Relaxed structures: InP/Hg0.25Cd0.75S0.4375Se0.5625 on Hg0.25Cd0.75S0.4375Se0.5625(110)

Each layer is strained to the substrate's lattice, and an alloy is one quasirandom cell.

Bulk InP, strained in its (110) plane (InP), relaxed in r2SCAN+rVV10:
{"group": "Imm2", "cell": {"a": 4.1, "b": 4.255, "c": 6.017}, "sites": [["In", "2a", 0, 0, 0.2528], ["P", "2b", 0, 0.5, 0.4972]]}

Bulk Hg0.25Cd0.75S0.4375Se0.5625, strained in its (110) plane (12 Cd, 4 Hg, 7 S and 9 Se atoms), relaxed in r2SCAN+rVV10:
32
Lattice="8.5093 0 0 0 12.034 0 0 0 8.5047" pbc="T T T"
Cd 4.253 0.051 0.998
Se 2.102 4.495 1.043
Se 6.405 4.473 1.038
Cd 8.5 6.091 0.992
Se 2.102 10.574 1.021
Se 6.405 10.557 1.043
Cd 0 0.125 1.065
Cd 4.262 6.011 1.058
Se 4.256 1.471 3.224
S 8.507 1.464 3.225
Hg 2.067 2.998 3.248
Cd 6.447 2.952 3.193
Se 4.263 7.546 3.207
Se 8.499 7.524 3.217
Hg 2.12 9.12 3.244
Cd 6.389 9.115 3.262
Cd 8.507 0 5.319
S 2.097 4.481 5.341
Se 6.424 4.47 5.339
Hg 4.207 5.931 5.323
S 6.403 10.575 5.343
Cd 0.063 6.006 5.382
S 2.103 10.587 5.353
Cd 4.254 11.959 5.379
S 4.253 1.477 7.403
S 8.504 1.47 7.409
Hg 2.122 2.928 7.389
Cd 6.379 2.878 7.435
S 0.005 7.543 7.408
Se 4.25 7.563 7.428
Cd 2.058 9.041 7.373
Cd 6.451 9.036 7.374

A superlattice of the two layers (24 Cd, 8 Hg, 32 In, 32 P, 14 S and 18 Se atoms), relaxed in r2SCAN:
128
Lattice="8.5093 0 0 0 12.034 0 0 0 33.4113" pbc="T T T"
P 6.387 4.56 0.986
In 8.48 6.028 1.048
P 2.121 10.616 0.996
P 6.391 10.614 0.982
In 4.254 12.026 1.047
In 0.003 0.007 1.055
P 2.124 4.623 1.06
In 4.286 6.007 1.079
P 4.26 1.611 3.034
P 8.505 1.615 3.045
P 8.506 7.632 3.036
In 2.128 9.101 3.04
In 6.382 9.11 3.039
In 2.127 3.064 3.084
In 6.384 3.09 3.065
P 4.258 7.631 3.051
In 0 0.067 5.095
In 4.255 0.071 5.089
P 2.128 4.623 5.115
P 6.381 4.622 5.114
In 4.256 6.095 5.106
In 8.508 6.092 5.093
P 2.128 10.631 5.099
P 6.381 10.634 5.101
P 0 1.608 7.144
P 4.254 1.609 7.139
P 0 7.63 7.142
In 2.127 3.08 7.158
In 6.382 3.078 7.154
P 4.254 7.631 7.152
In 2.127 9.1 7.15
In 6.382 9.1 7.151
In -0.001 0.074 9.199
In 4.254 0.073 9.19
P 2.126 4.619 9.204
P 6.382 4.618 9.199
In 4.254 6.088 9.198
In 8.508 6.09 9.192
P 2.126 10.639 9.198
P 6.382 10.638 9.2
P 4.254 1.608 11.238
In 2.126 3.078 11.25
In 6.382 3.077 11.244
P 4.253 7.628 11.24
P 8.508 7.627 11.239
In 2.126 9.097 11.243
In 6.382 9.097 11.247
P 8.508 1.606 11.25
In -0.001 0.068 13.308
In 4.253 0.072 13.293
P 2.127 4.627 13.297
P 6.38 4.63 13.286
In -0.001 6.092 13.294
In 4.253 6.095 13.295
P 2.127 10.638 13.294
P 6.38 10.639 13.3
In 6.383 3.001 15.246
P 4.255 1.593 15.333
In 2.124 2.998 15.262
P 4.254 7.603 15.346
P 8.507 7.6 15.345
In 2.123 9.011 15.263
In 6.383 9.015 15.272
P 8.506 1.589 15.352
Cd 4.257 0.062 17.339
Cd 8.506 0.114 17.404
Cd 4.252 6.066 17.351
Cd 8.507 6.086 17.367
Se 2.114 10.511 17.449
Se 6.387 4.447 17.466
Se 2.118 4.455 17.48
Se 6.394 10.493 17.48
S 8.503 1.357 19.641
Cd 6.44 2.842 19.59
Se 4.264 7.442 19.62
Se 4.256 1.357 19.653
Hg 2.07 2.878 19.666
Se 8.5 7.427 19.661
Hg 2.125 9.011 19.678
Cd 6.386 9.006 19.696
Se 6.425 4.366 21.737
Hg 4.202 5.821 21.734
Cd 8.505 11.944 21.747
S 2.092 4.374 21.754
Cd 0.062 5.906 21.821
S 2.101 10.493 21.774
S 6.404 10.478 21.765
Cd 4.255 11.861 21.819
S 4.257 1.382 23.84
S 8.501 1.377 23.838
Hg 2.124 2.832 23.821
S 0.006 7.446 23.845
Se 4.249 7.458 23.842
Cd 2.063 8.943 23.799
Cd 6.447 8.937 23.8
Cd 6.379 2.794 23.851
Cd 8.503 5.998 25.941
Cd 4.255 11.992 25.946
Cd 0 0.025 25.999
Se 2.105 4.401 25.978
Se 6.405 4.382 25.965
Cd 4.262 5.925 25.993
Se 2.105 10.478 25.952
Se 6.404 10.458 25.973
Cd 6.445 2.861 28.121
Se 4.255 1.38 28.169
S 8.505 1.371 28.155
Hg 2.064 2.909 28.189
Se 8.502 7.435 28.166
Se 4.264 7.451 28.15
Hg 2.125 9.035 28.184
Cd 6.39 9.024 28.199
Hg 4.197 5.781 30.222
S 2.088 4.355 30.296
Se 6.435 4.359 30.28
Cd 0.073 5.906 30.317
S 2.103 10.495 30.293
S 6.407 10.492 30.271
Cd 4.252 11.877 30.329
Cd 0.003 11.957 30.257
Se 4.252 7.5 32.315
S 0.013 1.421 32.352
S 4.24 1.422 32.361
S 0.009 7.473 32.357
Cd 2.063 9.058 32.413
Cd 6.452 9.053 32.391
Cd 6.38 2.883 32.483
Hg 2.125 3.048 32.577
